Relaxed crystal structures

MgTiN2 (P63/mmc), relaxed in r2SCAN:
{"group": "P6_3/mmc", "cell": {"a": 2.962, "c": 10.315}, "sites": [["Mg", "2a", 0, 0, 0], ["Ti", "2c", "1/3", "2/3", 0.25], ["N", "4f", "1/3", "2/3", 0.6312]]}
